Relaxed structures: amorphous Zr90Ge5Te5 oxide

A learned potential made each cell by melting and quenching, and DFT then relaxed it at 0 K.

A cell of the glass, with its volume free (Ge2O68Te2Zr30), relaxed in r2SCAN+rVV10:
102
Lattice="11.0465 0 0 0 11.0465 0 0 0 11.0465" pbc="T T T"
Zr 5.71 8.535 0.171
Zr 2.974 4.487 0.259
O 8.015 1.827 0.473
O 7.934 4.421 0.459
Zr 10.915 8.604 0.664
O 7.131 9.914 0.875
O 6.916 7.034 1.084
O 9.715 10.125 1.303
O 5.182 2.35 1.363
O 4.318 5.349 1.382
O 2.726 0.18 1.694
Zr 6.914 3.127 1.797
O 2.53 3.354 1.965
O 4.615 8.214 1.956
O 1.373 8.527 2.18
O 9.798 7.755 2.343
Zr 5.541 6.365 2.541
Zr 8.199 9.053 2.464
Zr 3.896 1.744 2.822
Te 9.679 1.393 2.887
O 10.578 3.06 2.889
O 6.79 4.8 2.949
O 0.947 5.638 2.932
Zr 3.384 9.601 3.006
O 8.075 2.283 3.286
O 4.661 11.018 3.328
O 6.852 7.955 3.502
Zr 1.326 3.792 3.551
Zr 0.456 7.428 3.616
O 8.461 10.589 3.647
O 4.943 2.883 4.136
O 2.225 1.805 4.176
Te 8.788 5.213 4.295
O 4.974 6.179 4.528
O 2.013 10.016 4.474
O 10.336 0.984 4.673
O 4.256 8.679 4.898
O 10.228 8.707 4.893
O 10.249 6.173 5.023
O 2.608 4.518 5.065
Zr 4.649 4.37 5.337
O 7.614 6.229 5.344
O 1.514 7.349 5.425
Zr 6.094 7.9 5.357
O 0.405 3.256 5.506
Zr 1.631 0.59 5.65
Zr 9.266 10.326 5.559
O 8.716 4.031 5.837
O 7.515 9.263 5.907
Zr 2.776 8.664 6.305
O 8.206 1.009 6.409
O 3.424 11.015 6.406
Zr 9.889 2.373 6.474
Zr 10.733 7.613 6.675
O 0.942 9.503 6.685
Zr 1.605 4.233 6.891
O 6.03 4.624 6.87
O 10.988 0.692 7.03
O 3.723 4.298 7.291
O 6.331 7.153 7.301
Zr 7.85 5.369 7.41
O 0.341 5.729 7.404
O 9.586 9.479 7.447
O 5.469 1.551 7.531
O 2.177 2.238 7.597
O 8.893 7.135 7.595
O 3.379 7.099 7.714
O 5.605 9.588 7.683
Ge 7.188 1.314 7.818
Ge 4.363 10.761 7.883
O 10.709 3.28 8.008
Zr 7.617 8.846 7.986
O 2.923 9.589 8.342
O 7.978 2.812 8.354
Zr 4.926 5.819 8.363
O 0.709 7.833 8.649
Zr 0.337 9.968 8.611
Zr 3.881 2.683 8.691
O 7.564 10.994 8.929
O 1.814 4.329 9.081
O 9.223 5.098 9.179
O 6.816 5.544 9.198
O 4.185 0.685 9.366
Zr 0.804 2.406 9.436
O 1.27 0.46 9.521
Zr 0.228 5.702 9.475
Zr 2.837 7.944 9.65
O 4.448 4.269 9.807
O 7.328 8.16 9.868
O 9.982 1.41 9.979
O 4.673 7.106 10.02
O 9.922 9.599 9.977
Zr 8.996 3.222 10.179
O 2.688 2.372 10.468
Zr 8.096 6.314 10.587
O 1.481 9.329 10.614
O 10.913 3.842 10.674
O 1.944 6.293 10.691
O 4.029 9.481 10.706
Zr 2.78 0.027 10.778
O 10.095 6.919 10.816
Zr 8.647 11.009 10.773

A cell of the glass, with its volume free (GeO66Te2Zr30), relaxed in r2SCAN+rVV10:
99
Lattice="10.8861 0 0 0 10.8861 0 0 0 10.8861" pbc="T T T"
O 4.119 5.541 0.092
O 6.906 4.395 0.385
O 3.822 2.943 0.526
Zr 4.277 0.719 0.578
Zr 1.262 9.88 0.625
Zr 10.25 2.331 0.693
O 10.183 8.948 0.785
O 6.98 7.352 0.86
O 1.753 7.882 1.23
Zr 5.174 4.371 1.307
O 5.764 10.047 1.348
Zr 8.142 5.711 1.512
O 2.712 0.129 1.745
O 1.754 4.486 1.715
O 4.255 7.925 1.676
O 10.088 6.577 1.794
O 9.8 3.907 1.852
O 5.597 1.673 2.026
O 7.972 9.369 1.993
O 8.996 1.354 2.133
Zr 7.25 0.293 2.503
O 0.945 2.089 2.46
Zr 6.091 8.113 2.633
O 0.488 10.003 2.579
O 5.688 5.882 2.657
Zr 9.771 8.62 2.823
Ge 2.276 3.238 2.995
O 4.06 3.876 3.095
O 7.623 4.388 3.117
Zr 2.756 8.056 3.111
Zr 0.583 5.629 3.195
O 8.047 7.126 3.356
Zr 1.542 0.43 3.592
Zr 8.958 2.911 3.557
O 2.671 6.141 3.561
O 0.568 7.577 3.704
O 3.07 1.79 3.944
Zr 5.082 2.173 4.019
O 6.286 9.923 3.97
O 7.203 1.715 4.068
O 4.608 7.73 4.181
O 2.889 9.801 4.204
O 10.004 4.739 4.299
O 1.567 3.984 4.432
O 9.218 9.894 4.401
Zr 4.516 5.684 4.465
Zr 7.894 5.653 4.81
O 10.02 2.012 5.172
O 5.507 3.711 5.216
O 0.87 10.778 5.462
O 8.191 3.699 5.631
O 6.207 6.242 5.692
O 5.247 1.138 5.834
Zr 6.209 10.183 5.918
Zr 9.744 0.063 6.013
O 9.216 6.231 6.153
Zr 2.401 9.572 6.172
Zr 10.304 3.849 6.287
O 3.498 5.689 6.28
Zr 6.798 2.506 6.489
O 1.538 7.909 6.497
O 7.695 0.562 6.585
Te 2.632 3.945 6.617
O 1.064 5.101 6.626
O 4.468 9.535 6.84
O 6.973 8.453 6.978
O 1.113 2.67 7.174
O 9.568 9.313 7.33
Te 5.753 7.117 7.674
Zr 8.952 7.448 7.69
O 2.273 10.721 7.803
O 10.397 0.681 8.024
O 9.439 3.986 7.996
Zr 1.709 6.603 7.981
O 6.586 3.273 8.233
O 7.265 6.193 8.351
O 2.744 4.525 8.504
O 10.649 6.726 8.509
Zr 1.242 1.405 8.779
O 3.176 7.824 8.755
Zr 3.942 10.001 8.883
O 5.611 8.313 9.315
Zr 8.035 4.165 9.394
Zr 9.806 10.09 9.379
O 8.747 8.243 9.644
O 0.659 8.904 9.696
O 3.042 0.997 9.796
O 5.461 10.871 9.849
O 0.903 2.97 10.201
O 1.596 6.172 10.232
O 8.854 2.625 10.311
O 8.183 10.716 10.316
O 9.083 5.659 10.52
O 0.207 0.516 10.565
Zr 2.408 4.219 10.571
Zr 10.529 7.176 10.621
Zr 6.954 9.228 10.661
O 3.252 9.52 10.713
Zr 3.293 7.431 10.799

A cell of the glass, with its volume free (Ge2O66TeZr30), relaxed in r2SCAN+rVV10:
99
Lattice="10.7848 0 0 0 10.7848 0 0 0 10.7848" pbc="T T T"
Zr 10.538 0.114 0.132
Zr 7.673 8.942 0.086
Zr 9.634 5.716 0.326
O 3.024 7.118 0.732
O 1.346 1.299 0.901
O 4.949 5.28 0.918
O 4.34 1.77 1
O 7.733 5.125 0.979
O 6.061 8.156 1.048
O 2.452 3.922 1.148
O 8.962 7.521 1.112
O 3.074 9.97 1.082
O 0.634 9.132 1.182
Zr 7.551 1.556 1.253
O 9.581 1.879 1.261
O 8.933 10.166 1.377
Zr 0.507 2.966 1.772
O 10.424 4.781 1.85
Zr 4.385 3.413 2.036
Zr 4.8 7.014 2.018
O 6.482 3.158 2.155
Zr 9.828 8.727 2.467
O 6.781 0.315 2.615
Zr 2.071 9.486 2.702
Zr 7.578 4.691 3.145
O 3.136 7.801 3.209
O 4.017 5.227 3.274
O 6.296 6.513 3.393
Te 1.925 6.052 3.461
O 0.497 7.498 3.49
O 0.169 10.223 3.537
O 0.917 2.678 3.674
O 3.837 2.732 3.861
O 8.915 3.448 3.886
O 8.327 8.903 4.076
O 2.976 10.669 4.092
Ge 6.88 10.398 4.171
O 8.496 6.335 4.405
O 5.857 8.933 4.491
O 0.417 5.145 4.62
Ge 7.09 7.53 4.642
O 6.361 4.037 4.74
Zr 2.357 1.754 4.857
O 5.617 0.646 5.047
O 8.155 0.465 5.112
Zr 4.327 4.428 5.22
O 2.679 6.112 5.201
Zr 10.278 3.411 5.377
Zr 10.279 6.829 5.403
Zr 10.067 10.419 5.388
O 0.379 1.38 5.736
Zr 6.814 2.195 5.834
O 0.272 8.69 5.812
Zr 4.142 10.06 5.8
O 2.584 3.341 6.109
O 6.554 7.071 6.347
O 8.688 2.661 6.432
O 2.773 0.577 6.645
O 5.054 2.831 6.56
O 9.494 5.08 6.626
O 3.802 8.239 6.602
O 8.968 7.77 6.796
O 4.312 5.335 7.014
O 0.662 6.456 7.088
O 5.552 9.905 7.217
Zr 2.686 6.664 7.259
O 10.306 10.437 7.415
O 0.058 3.095 7.603
Zr 7.985 6.085 7.613
O 7.124 1.385 7.773
Zr 0.873 1.16 7.927
Zr 3.702 3.235 8.017
Zr 5.441 7.932 8.027
Zr 10.393 8.477 8.126
O 7.322 4.231 8.225
Zr 8.652 2.636 8.543
O 2.282 4.901 8.487
Zr 0.205 4.96 8.457
O 1.554 8.095 8.596
Zr 5.972 0.213 8.901
O 4.554 1.609 9.033
O 9.497 6.586 9.016
O 6.851 8.983 9.043
O 2.163 2.249 9.087
O 6.576 6.444 9.112
O 3.842 7.143 9.079
O 10.056 1.325 9.352
O 4.507 4.197 9.614
O 4.157 9.896 9.556
O 1.45 10.518 9.587
O 9.573 4.124 9.75
O 9.577 9.307 9.786
Zr 6.448 4.598 10.151
Zr 2.691 8.691 10.162
O 7.278 2.689 10.27
O 0.853 5.701 10.356
Zr 3.133 0.92 10.47
Zr 2.921 5.344 10.501
O 6.977 0.114 10.687

A cell of the glass, with its volume free (Ge2O68Te2Zr30), relaxed in r2SCAN+rVV10:
102
Lattice="10.8914 0 0 0 10.8914 0 0 0 10.8914" pbc="T T T"
Zr 6.238 9.154 0.078
O 2.397 5.011 0.534
O 2.232 10.545 0.505
O 7.867 10.462 0.641
O 10.217 8.086 0.663
Zr 3.74 1.014 0.958
O 8.475 2.303 1.043
O 7.506 7.959 1.045
Zr 2.534 6.977 1.135
O 10.335 0.217 1.242
O 5.835 4.534 1.24
O 8.172 5.254 1.156
O 0.595 3.013 1.301
O 3.692 2.983 1.739
Zr 9.928 6.238 1.661
O 4.386 7.039 1.79
Zr 8.946 9.252 1.897
O 5.534 9.571 2.077
Zr 10.097 2.104 2.269
Te 6.675 5.947 2.273
O 0.965 6.312 2.292
O 5.334 1.285 2.408
O 2.393 8.653 2.446
Zr 1.223 10.356 2.386
O 2.878 0.609 2.879
O 10.054 4.649 3.078
O 8.96 7.389 3.141
Ge 6.202 0.004 3.274
O 10.534 9.361 3.338
Zr 4.284 8.433 3.37
O 7.962 10.482 3.455
O 0.438 1.031 3.617
Zr 3.852 2.318 3.634
O 7.275 4.864 3.78
O 2.076 3.272 3.989
Zr 1.131 5.146 3.957
O 9.27 2.367 4.175
O 5.388 7.019 4.33
O 6.605 1.446 4.487
O 2.785 6.236 4.471
O 5.29 9.962 4.492
Zr 8.903 4.279 4.829
O 4.862 3.764 4.857
O 0.217 6.742 5.048
Zr 9.729 8.252 4.961
O 3.117 8.844 5.078
Zr 0.802 2.184 5.308
Zr 8.337 0.945 5.385
O 0.058 4.108 5.403
Zr 4.625 5.66 5.485
O 4.174 1.269 5.566
O 9.014 10.047 6.048
Zr 1.885 7.58 6.133
Zr 5.782 2.41 6.153
O 8.177 7.637 6.248
O 0.397 9.002 6.17
O 7.83 2.911 6.267
Zr 4.206 10.089 6.327
O 1.712 0.74 6.383
O 10.078 1.616 6.687
O 2.109 3.304 6.696
O 9.001 4.981 6.768
O 3.061 5.847 6.886
O 6.797 0.599 6.996
O 5.962 5.729 7.034
O 5.702 8.991 7.029
Zr 0.137 10.615 7.424
Ge 1.689 4.848 7.627
O 2.844 8.856 7.556
Zr 7.647 9.372 7.558
Zr 7.836 6.236 7.786
O 4.886 2.567 7.941
O 0.915 6.498 7.89
Zr 9.22 3.214 8.043
Zr 2.804 1.926 8.096
O 4.008 0.175 8.269
O 0.163 4.052 8.301
O 9.316 10.648 8.608
Te 4.764 7.151 8.69
O 9.041 7.73 8.658
O 1.451 0.583 8.85
O 0.558 9.218 8.898
O 2.533 4.096 9.046
Zr 5.853 1.051 9.101
O 6.601 7.512 9.087
O 8.078 4.597 9.177
O 7.781 2.002 9.286
O 6.888 10.153 9.268
Zr 10.808 7.441 9.545
Zr 2.495 9.682 9.472
O 10.208 2.407 9.832
O 4.784 5.714 9.909
O 4.387 8.544 10.024
Zr 9.104 0.715 10.335
O 3.058 2.174 10.257
O 1.927 7.791 10.331
Zr 0.818 3.841 10.393
O 5.657 2.659 10.491
O 5.072 0.079 10.725
O 10.67 5.568 10.664
Zr 4.044 4.024 10.817
Zr 7.39 3.616 10.881

A cell of the glass, with its volume free (GeO66Te2Zr30), relaxed in r2SCAN+rVV10:
99
Lattice="10.6596 0 0 0 10.6596 0 0 0 10.6596" pbc="T T T"
O 0.012 0.245 0.339
O 2.757 1.128 0.296
O 6.985 7.25 0.251
Zr 8.702 0.732 0.585
O 0.896 6.797 0.591
O 6.538 4.739 0.696
Te 1.213 4.869 0.669
Zr 8.248 5.858 0.753
Zr 10.524 8.781 0.807
O 4.191 9.144 0.83
O 10.03 4.697 1.074
O 4.512 3.007 1.296
Ge 5.404 10.265 1.48
O 7.147 10.266 1.538
Zr 2.736 7.657 1.556
O 8.05 2.361 1.777
O 1.091 2.917 1.779
O 4.67 6.685 1.883
O 9.199 7.413 1.975
Zr 2.844 1.895 2.235
O 2.268 5.523 2.211
Zr 6.265 3.527 2.303
O 9.491 10.102 2.277
O 1.037 8.696 2.443
O 4.537 0.614 2.668
Zr 9.694 3.3 2.779
O 8.146 4.82 2.837
Zr 7.853 9.019 3.152
O 5.667 9.084 3.183
O 2.13 0.322 3.255
O 3.319 8.097 3.528
O 0.078 4.782 3.61
O 5.708 4.954 3.65
O 10.346 1.681 3.897
O 3.281 3.123 3.909
Zr 5.162 7.028 3.853
O 7.321 7.147 3.912
Zr 0.287 10.243 3.904
O 6.111 2.347 4.046
Zr 9.908 6.721 3.959
Zr 2.089 4.865 4.16
Zr 3.827 9.937 4.197
O 9.722 8.644 4.429
O 7.817 10.437 4.534
O 1.173 6.728 4.624
O 8.64 3.253 4.802
Zr 7.358 5.058 4.95
O 3.621 5.95 5.067
Zr 7.49 1.491 5.317
O 1.973 9.406 5.313
Zr 4.579 2.563 5.486
O 3.47 0.842 5.615
O 9.066 5.974 5.688
O 4.648 8.572 5.707
O 1.235 3.886 5.764
O 0.269 0.423 5.927
Zr 10.369 2.455 5.972
Zr 2.445 7.513 5.995
O 6.121 6.432 6.065
O 6.191 3.906 6.254
O 5.872 1.177 6.444
Zr 2.017 0.143 6.923
O 8.639 1.816 7.014
O 3.678 3.576 6.983
O 0.652 7.167 7.123
Zr 6.106 8.234 7.233
O 9.797 4.009 7.424
Zr 4.918 5.225 7.386
O 7.4 9.88 7.537
O 1.052 2.122 7.645
O 2.934 6.04 7.576
Zr 1.806 4.12 7.745
Zr 9.685 6.04 7.796
O 8.23 7.62 7.803
O 2.641 8.811 7.835
Te 9.142 9.224 8.396
Zr 6.121 0.603 8.457
O 3.911 1.075 8.473
O 5.547 6.836 8.53
O 5.127 9.429 8.606
Zr 8.369 3.054 8.747
O 6.206 2.692 8.862
O 1.489 10.656 8.872
O 0.746 5.393 8.976
Zr 1.701 7.321 9.061
O 4.685 4.631 9.37
O 8.467 5.113 9.365
O 10.259 7.793 9.373
O 7.877 1.054 9.466
O 2.39 3.237 9.509
Zr 3.434 10.064 9.71
Zr 1.007 1.64 9.846
Zr 4.357 2.648 9.89
O 9.811 2.509 10.04
O 8.651 9.412 10.229
O 3.278 6.775 10.311
O 5.271 0.606 10.552
Zr 5.264 6.263 10.574
O 1.862 8.878 10.573

A cell of the glass, with its volume free (Ge2O66TeZr30), relaxed in r2SCAN+rVV10:
99
Lattice="10.618 0 0 0 10.618 0 0 0 10.618" pbc="T T T"
O 1.673 0.536 0.065
O 0.614 8.489 0.192
O 9.672 0.094 0.383
Zr 4.931 8.331 0.389
O 7.726 4.617 0.582
O 0.1 2.669 0.685
O 8.549 8.466 0.898
O 3.197 3.652 1.004
O 6.15 6.635 1.033
O 6.655 1.367 1.109
O 10.061 5.224 1.328
O 2.021 6.675 1.362
Zr 1.976 9.732 1.407
Zr 4.612 2.195 1.621
O 6.131 9.388 1.614
Zr 1.424 4.801 1.756
Zr 7.995 10.3 1.84
O 3.785 0.328 2.014
O 3.719 8.433 2.128
Ge 10.541 2.027 2.323
Zr 7.419 5.596 2.408
O 8.927 1.492 2.645
O 1.119 0.808 2.745
O 5.85 3.509 2.68
O 1.125 8.736 2.989
O 3.524 2.589 3.266
O 0.518 3.4 3.299
O 3.031 5.234 3.273
O 8.421 4.048 3.415
Zr 2.554 7.179 3.398
Zr 4.981 9.712 3.365
O 0.642 6.193 3.536
O 8.877 9.467 3.464
O 6.7 0.463 3.596
O 8.692 6.624 3.625
Zr 7.319 2.418 3.835
O 5.947 5.757 3.861
Zr 10.207 8.072 4.153
Zr 4.443 4.204 4.296
O 6.509 8.752 4.343
Zr 2.346 1.359 4.396
Zr 9.961 4.901 4.475
O 4.074 8.181 4.554
O 4.116 0.28 4.859
O 5.842 2.897 5.226
O 1.71 7.705 5.33
Zr 7.842 10.121 5.306
Zr 5.943 7.116 5.369
O 8.256 1.638 5.505
O 1.717 10.259 5.496
O 3.187 2.821 5.583
O 10.003 6.72 5.817
O 9.864 9.615 5.784
O 0.784 1.81 5.9
O 0.937 4.57 5.872
O 4.218 5.736 5.852
O 8.794 4.447 6.186
Zr 3.161 9.048 6.245
O 7.711 8.213 6.465
Ge 0.312 0.179 6.617
Zr 5.009 1.65 6.616
O 6.403 10.52 6.731
Zr 1.242 6.35 6.781
O 4.967 8.175 6.929
Zr 1.854 3.164 7.128
O 6.526 6.057 7.102
Zr 8.603 6.339 7.298
O 3.696 0.09 7.405
Zr 8.584 2.753 7.408
O 9.58 0.9 7.671
O 3.94 2.79 7.843
O 2.613 7.625 7.802
O 6.622 2.241 7.895
O 2.544 4.999 7.89
Zr 4.383 6.264 7.876
Zr 6.582 8.939 8.133
O 1.144 10.514 8.217
O 10.501 3.251 8.34
O 0.057 6.61 8.412
O 8.36 4.837 8.732
O 7.989 7.427 8.994
O 2.006 2.308 9.083
O 5.278 4.711 9.105
O 5.538 7.492 9.24
Zr 3.26 0.391 9.332
O 7.713 10.137 9.399
Zr 0.098 1.384 9.484
O 8.6 2.293 9.638
O 5.268 10.136 9.552
Zr 6.693 1.272 9.741
Zr 3.381 3.916 9.659
Zr 6.791 5.798 9.826
O 3.542 6.195 9.913
Zr 1.693 6.91 9.922
Te 9.496 9.006 10
O 4.559 1.952 10.163
O 1.268 4.867 10.24
Zr 9.651 4.22 10.271
O 3.087 9.047 10.31
